Relaxed structures from a DFT study of the gas-phase ligand exchange Ti(N(CH3)2)2Cl2 + AlH3 → TiH(N(CH3)2)Cl2 + AlH2(N(CH3)2)

They can include metastable forms and fragments. Learned potentials proposed many of the starting structures.

A free molecule (4 C, 2 Cl, 12 H, 2 N and 1 Ti atoms, singlet), relaxed in ωB97X-D3(BJ):
21
pbc="F F F"
Ti -0.558 0.99 0.417
C 1.741 1.57 -1.385
H 2.192 0.813 -2.053
H 2.531 2.288 -1.099
H 0.964 2.11 -1.943
N 1.168 0.94 -0.21
C 2.117 0.206 0.614
H 2.902 0.876 1.007
H 1.608 -0.253 1.476
H 2.601 -0.6 0.032
C -0.662 -1.93 -0.358
H -1.253 -2.278 -1.225
H 0.369 -1.757 -0.693
H -0.658 -2.738 0.396
N -1.219 -0.713 0.189
C -2.591 -0.832 0.66
H -2.952 0.133 1.056
H -2.668 -1.572 1.476
H -3.268 -1.127 -0.161
Cl -1.769 2.41 -0.802
Cl -0.597 1.464 2.608

A free molecule (2 C, 2 Cl, 7 H, 1 N and 1 Ti atoms, singlet), relaxed in ωB97X-D3(BJ):
13
pbc="F F F"
Ti 0.592 -0.853 -1.339
C 0.746 0.275 1.271
H 0.228 -0.157 2.145
H 1.716 -0.232 1.16
H 0.935 1.345 1.465
N -0.063 0.106 0.07
C -1.385 0.709 0.15
H -1.956 0.274 0.989
H -1.303 1.799 0.312
H -1.943 0.536 -0.78
Cl 2.786 -0.769 -1.526
Cl -0.628 -0.645 -3.155
H 0.276 -2.388 -0.763

An intermediate (1 Al, 4 C, 2 Cl, 15 H, 2 N and 1 Ti atoms, singlet), relaxed in ωB97X-D3(BJ):
25
pbc="F F F"
Ti -0.373 0.959 0.689
C 1.793 1.838 -0.867
H 2.392 1.836 -1.792
H 2.437 2.097 -0.012
H 1.028 2.627 -0.978
N 1.144 0.531 -0.654
C 2.124 -0.524 -0.382
H 2.69 -0.307 0.539
H 1.611 -1.488 -0.268
H 2.834 -0.614 -1.222
C -0.66 -1.811 1.507
H -0.691 -2.606 0.741
H 0.383 -1.627 1.794
H -1.206 -2.157 2.401
N -1.268 -0.595 0.992
C -2.689 -0.717 0.69
H -3.095 0.246 0.351
H -3.243 -1.032 1.59
H -2.842 -1.464 -0.108
Cl -1.598 2.798 0.993
Cl 1.108 1.107 2.374
Al -0.187 0.18 -2.001
H -1.207 1.094 -1.032
H -0.59 -1.361 -2.01
H 0.106 0.991 -3.335

The reactants' complex (1 Al, 4 C, 2 Cl, 15 H, 2 N and 1 Ti atoms, singlet), relaxed in ωB97X-D3(BJ):
25
pbc="F F F"
Ti -0.382 0.903 0.286
C 2.444 1.129 -0.88
H 3.048 0.24 -1.14
H 3.133 1.911 -0.512
H 1.957 1.498 -1.791
N 1.456 0.804 0.127
C 2.037 0.352 1.388
H 2.624 1.155 1.866
H 1.251 0.055 2.101
H 2.69 -0.523 1.22
C -0.299 -2.058 0.296
H -0.844 -2.644 -0.466
H 0.714 -1.862 -0.081
H -0.229 -2.669 1.214
N -0.987 -0.809 0.556
C -2.344 -0.977 1.061
H -2.792 -0.003 1.303
H -2.338 -1.586 1.982
H -2.979 -1.474 0.306
Cl -2.35 1.984 -0.764
Cl -0.735 2.149 2.144
Al -1.507 0.752 -2.439
H -0.106 0.657 -1.549
H -2.245 -0.648 -2.526
H -1.218 1.662 -3.702
